Relaxed structures from a DFT study of these cases:
- cleavage on the (11-20) plane of LiNbO3 (R3c); LiNbO3-type structure
- the (11-20) surface of LiNbO3 (R3c); LiNbO3-type structure, a corrugated cut whose sides interlock by 0.73 Å, with O outermost on both sides

They can include metastable forms, forms that only their symmetry keeps from distorting, and reference structures, such as a clean host or a free molecule. Many lattices were held, and may come from another functional. Learned potentials proposed many of the starting structures, and made any amorphous part.

A slab (12 Li, 12 Nb and 36 O atoms), relaxed in r2SCAN with the first 16 atoms held:
60
Lattice="5.4963 0 0 0.6964 7.4904 0 0 0 28.6" pbc="T T F"
O 3.533 5.731 12.383
Nb 2.749 0.001 13.037
Li 5.296 1.632 13.037
Nb 3.098 3.746 13.037
Li 5.644 5.378 13.037
O 3.185 1.986 13.69
O 1.642 4.393 14.034
O 5.349 7.185 13.954
O 4.39 4.393 14.608
O 2.601 7.185 14.687
O 0.436 1.986 14.952
Nb 0.001 0.001 15.605
Li 2.547 1.632 15.605
Nb 0.349 3.746 15.605
Li 2.896 5.378 15.605
O 0.785 5.731 16.259
O 1.756 3.797 6.28
O 1.2 0.483 6.969
O 3.731 5.702 7.231
Nb 2.846 3.914 7.603
Nb 2.65 0.053 7.849
O 3.415 1.986 7.803
Li 5.348 1.472 7.925
Li 5.535 5.453 8.072
O 5.383 7.256 8.801
O 1.615 4.43 8.911
O 4.41 4.289 9.402
O 2.639 7.239 9.542
O 0.505 1.972 9.794
Nb 5.814 3.739 10.449
Li 2.905 5.298 10.413
Nb 5.485 0.012 10.462
Li 2.464 1.619 10.621
O 0.767 5.734 11.09
O 2.268 3.444 11.386
O 4.031 0.668 11.459
O 1.294 0.651 12.037
O 4.997 3.438 12.115
O 2.246 3.445 16.528
O 4.038 0.655 16.601
O 1.277 0.678 17.177
O 5.009 3.454 17.255
O 3.505 5.746 17.551
Li 5.194 1.627 17.999
Nb 2.729 0.023 18.178
Nb 3.058 3.754 18.196
Li 5.651 5.308 18.235
O 3.244 1.987 18.844
O 5.374 7.256 19.097
O 1.654 4.306 19.244
O 4.353 4.453 19.73
O 2.616 7.28 19.835
Li 2.767 5.491 20.577
Li 2.569 1.499 20.706
Nb 5.379 0.078 20.792
O 0.648 2.009 20.845
Nb 5.58 3.939 21.041
O 0.966 5.73 21.412
O 3.923 0.508 21.663
O 4.485 3.83 22.361
